Relaxed structures from a DFT study of the etch step (*Ge)2(*GeH)SiH + H(g) → (*Ge)(*GeH)SiH2 + *Ge• (H• breaking the Si-Ge back bond, from the Si side) on Si0.5Ge0.5(100)-(2×1), with one H on each dimer atom

They can include metastable forms, forms that only their symmetry keeps from distorting, and reference structures, such as a clean host or a free molecule. Many lattices were held, and may come from another functional. Learned potentials proposed many of the starting structures, and made any amorphous part.

A slab (28 Ge, 25 H and 28 Si atoms, net moment 1 μB), relaxed in r2SCAN+rVV10 with the first 32 atoms held:
81
Lattice="11.0667 0 0 0 11.0667 0 0 0 25" pbc="T T F"
H 3.598 0.842 6.015
H 9.121 0.841 6.005
H 4.704 1.916 6.021
H 10.257 1.954 6.036
H 0.807 3.582 6.037
H 6.372 3.599 6.016
H 1.93 4.685 6.029
H 7.483 4.721 6.046
H 9.133 6.326 6.044
H 3.584 6.371 6
H 4.724 7.489 6.036
H 10.237 7.505 6.044
H 0.831 9.102 6.049
H 6.342 9.119 6.042
H 1.928 10.234 6.016
H 7.467 10.225 6.018
Ge 2.767 0 6.959
Ge 8.3 0 6.959
Si 0 2.767 6.959
Ge 5.533 2.767 6.959
Ge 2.767 5.533 6.959
Si 8.3 5.533 6.959
Si 0 8.3 6.959
Si 5.533 8.3 6.959
Si 1.383 1.383 8.343
Ge 6.917 1.383 8.343
Si 4.15 4.15 8.343
Ge 9.683 4.15 8.343
Si 1.383 6.917 8.343
Si 6.917 6.917 8.343
Ge 4.15 9.683 8.343
Ge 9.683 9.683 8.343
Si 2.72 2.803 9.67
Si 0.055 5.509 9.705
Ge 5.554 5.522 9.723
Ge 2.749 8.28 9.744
Si 8.253 8.298 9.686
Si 5.55 11.043 9.718
Ge 11.059 0.057 9.776
Ge 8.334 2.746 9.799
Ge 4.108 1.377 10.983
Ge 9.654 6.888 10.983
Si 1.369 4.119 11.134
Si 6.952 4.169 11.095
Si 1.387 9.699 11.068
Ge 4.177 6.921 11.2
Ge 6.908 9.662 11.173
Si 9.719 1.424 11.263
Ge 5.531 2.762 12.361
Si 8.296 5.556 12.409
Ge 11.028 8.305 12.369
Si 2.756 11.053 12.367
Si 0.046 2.796 12.629
Ge 2.759 5.471 12.586
Si 5.525 8.304 12.642
Ge 8.345 11.053 12.641
Si 1.454 1.279 13.842
Si 4.069 9.766 13.839
Ge 6.812 1.411 13.922
Ge 9.654 4.289 13.944
Si 6.963 6.847 13.862
Ge 1.317 6.968 13.863
Si 9.778 9.598 13.926
Ge 4.227 4.062 13.95
Si 4.987 0.436 15.12
Ge 7.755 3.286 15.147
Si 6.058 5.064 15.123
Ge 2.25 8.848 15.122
Si 0.506 10.577 15.085
Ge 3.259 2.166 15.161
Ge 8.687 7.881 15.189
Si 10.007 5.915 15.723
H 0.26 6.124 16.375
H 5.35 0.02 16.505
H 5.708 5.466 16.517
H 8.102 8.419 16.517
H 0.16 10.981 16.479
H 2.833 2.519 16.604
H 8.138 2.927 16.601
H 2.663 8.499 16.57
H 9.156 5.322 16.807

A slab (28 Ge, 25 H and 28 Si atoms, net moment 1 μB), relaxed in r2SCAN+rVV10 with the first 32 atoms held:
81
Lattice="11.0667 0 0 0 11.0667 0 0 0 25" pbc="T T F"
H 3.598 0.842 6.015
H 9.121 0.841 6.006
H 4.704 1.916 6.021
H 10.257 1.954 6.036
H 0.807 3.582 6.037
H 6.372 3.599 6.017
H 1.93 4.685 6.029
H 7.483 4.721 6.046
H 9.133 6.326 6.044
H 3.584 6.371 6
H 4.724 7.488 6.036
H 10.237 7.505 6.044
H 0.831 9.102 6.049
H 6.342 9.119 6.042
H 1.928 10.234 6.017
H 7.467 10.225 6.018
Ge 2.767 0 6.959
Ge 8.3 0 6.959
Si 0 2.767 6.959
Ge 5.533 2.767 6.959
Ge 2.767 5.533 6.959
Si 8.3 5.533 6.959
Si 0 8.3 6.959
Si 5.533 8.3 6.959
Si 1.383 1.383 8.343
Ge 6.917 1.383 8.343
Si 4.15 4.15 8.343
Ge 9.683 4.15 8.343
Si 1.383 6.917 8.343
Si 6.917 6.917 8.343
Ge 4.15 9.683 8.343
Ge 9.683 9.683 8.343
Si 2.727 2.812 9.671
Si 0.058 5.512 9.704
Ge 5.521 5.54 9.739
Si 8.259 8.302 9.686
Si 5.552 11.046 9.718
Ge 0.006 0.027 9.761
Ge 8.328 2.751 9.789
Ge 2.75 8.279 9.755
Ge 4.122 1.392 10.984
Ge 9.679 6.911 10.985
Si 1.372 4.125 11.135
Si 6.941 4.18 11.076
Si 1.394 9.689 11.089
Si 9.715 1.39 11.204
Ge 6.908 9.662 11.171
Ge 4.138 6.919 11.261
Ge 5.536 2.79 12.374
Si 8.308 5.564 12.367
Ge 11.037 8.315 12.412
Si 2.784 11.056 12.357
Si 0.054 2.728 12.541
Ge 8.339 0.012 12.624
Ge 2.688 5.486 12.676
Si 5.551 8.301 12.656
Si 1.475 1.288 13.815
Ge 9.644 4.181 13.773
Si 4.108 9.789 13.833
Ge 6.837 1.451 13.935
Si 7.018 6.844 13.863
Si 9.771 9.657 13.922
Ge 4.234 4.085 13.976
Ge 1.222 6.973 14.024
Si 5.008 0.459 15.122
Si 6.093 5.085 15.13
Ge 2.29 8.899 15.109
Si 0.522 10.611 15.073
Ge 3.267 2.176 15.159
Ge 7.814 3.34 15.158
Ge 8.7 7.933 15.196
Si 10.658 6.63 15.785
H 10.416 5.28 16.355
H 5.361 0.036 16.508
H 5.76 5.496 16.526
H 8.087 8.484 16.505
H 0.185 11.031 16.465
H 2.823 2.506 16.602
H 8.233 2.979 16.601
H 2.691 8.582 16.569
H 0.169 7.437 16.907
